Relaxed structures: I4/mmm In(110) on P63/mmc InSe(0001)

6 cells of In(110) on 5 of InSe(0001), with [1-1-1] along [1-100]; the film is strained by +5.0% and +0.9% in the plane and −4.6% along its normal. The learned potential PET-MAD placed the film on the substrate, for up to three pairs of terminations. DFT then relaxed up to 6 Å on each side of the interface, with the rest of the substrate held and the rest of the film rigid, and the same atoms of each slab alone.

The interface (In60Se30), relaxed in r2SCAN+rVV10:
90
Lattice="0 6.9726 0 -10.0641 -3.4863 0 0 0 48" pbc="T T F"
Se -10.058 -1.156 6.97
Se -6.032 -1.156 6.97
Se -8.045 2.33 6.97
Se -4.019 2.33 6.97
Se -2.006 5.816 6.97
In -8.045 -2.317 8.239
In -10.058 1.17 8.239
In -6.033 1.17 8.239
In -2.007 1.17 8.239
In -4.02 4.656 8.239
In -8.051 -2.324 11.037
In -6.038 1.162 11.037
In -2.013 1.162 11.037
In -4.026 4.648 11.037
In 0 4.648 11.037
Se -6.038 -1.162 12.305
Se -8.051 2.324 12.305
Se -4.026 2.324 12.305
Se 0 2.324 12.305
Se -2.013 5.811 12.305
Se -8.051 -2.324 15.434
Se -6.038 1.162 15.434
Se -2.013 1.162 15.434
Se -4.026 4.648 15.434
Se 0 4.648 15.434
In -6.038 -1.162 16.701
In -8.051 2.324 16.701
In -4.026 2.324 16.701
In 0 2.324 16.701
In -2.013 5.811 16.701
In -6.038 -1.162 19.492
In -8.051 2.324 19.492
In -4.026 2.324 19.492
In 0 2.324 19.492
In -2.013 5.811 19.492
Se -8.051 -2.324 20.76
Se -6.038 1.162 20.76
Se -2.013 1.162 20.76
Se -4.026 4.648 20.76
Se 0 4.648 20.76
Se -6.038 -1.162 23.889
Se -8.051 2.324 23.889
Se -4.026 2.324 23.889
Se 0 2.324 23.889
Se -2.013 5.811 23.889
In 0 4.647 25.15
In -8.052 -2.324 25.154
In -6.038 1.162 25.151
In -2.012 1.162 25.153
In -4.026 4.648 25.151
In -8.06 -2.354 27.942
In -6.046 1.135 27.937
In -2.02 1.133 27.941
In -4.032 4.621 27.938
In -0.006 4.622 27.935
Se -6.045 -1.19 29.224
Se -8.059 2.295 29.224
Se -4.033 2.297 29.224
Se -0.007 2.3 29.227
Se -2.018 5.78 29.223
In -10.003 -3.323 32.222
In -3.363 0.235 32.27
In -6.507 3.707 32.31
In -6.696 0.341 32.361
In -3.168 3.79 32.428
In -9.964 0.356 32.457
In -8.368 -1.555 34.512
In -1.617 1.922 34.536
In -5.033 -1.419 34.563
In -4.957 2.032 34.58
In -8.33 2.155 34.606
In -1.655 5.631 34.609
In -10.002 -1.414 37.179
In -6.648 -1.414 37.179
In -10.002 2.072 37.179
In -6.648 2.072 37.179
In -3.293 2.072 37.179
In -3.293 5.559 37.179
In -8.324 0.324 39.406
In -4.969 0.324 39.406
In -1.615 0.324 39.406
In -8.324 3.81 39.406
In -4.969 3.81 39.406
In -1.615 3.81 39.406
In -10.001 -1.415 41.635
In -6.647 -1.415 41.635
In -10.001 2.071 41.635
In -6.647 2.071 41.635
In -3.292 2.071 41.635
In -3.292 5.557 41.635

The strained slab of I4/mmm In(110) alone (In30), relaxed in r2SCAN+rVV10:
30
Lattice="0 6.9726 0 -10.0641 -3.4863 0 0 0 22.4" pbc="T T F"
In -10.001 -3.209 6.655
In -10.001 0.277 6.655
In -6.646 0.277 6.655
In -3.292 0.277 6.655
In -6.646 3.764 6.655
In -3.292 3.764 6.655
In -8.323 -1.466 8.929
In -4.969 -1.466 8.929
In -8.323 2.021 8.929
In -4.969 2.021 8.929
In -1.614 2.021 8.929
In -1.614 5.507 8.929
In -10 -3.21 11.203
In -10 0.276 11.203
In -6.645 0.276 11.203
In -3.291 0.276 11.203
In -6.645 3.763 11.203
In -3.291 3.763 11.203
In -8.322 -1.472 13.431
In -4.967 -1.472 13.431
In -8.322 2.014 13.431
In -4.967 2.014 13.431
In -1.612 2.014 13.431
In -1.612 5.5 13.431
In -9.999 -3.211 15.659
In -9.999 0.275 15.659
In -6.644 0.275 15.659
In -3.289 0.275 15.659
In -6.644 3.761 15.659
In -3.289 3.761 15.659
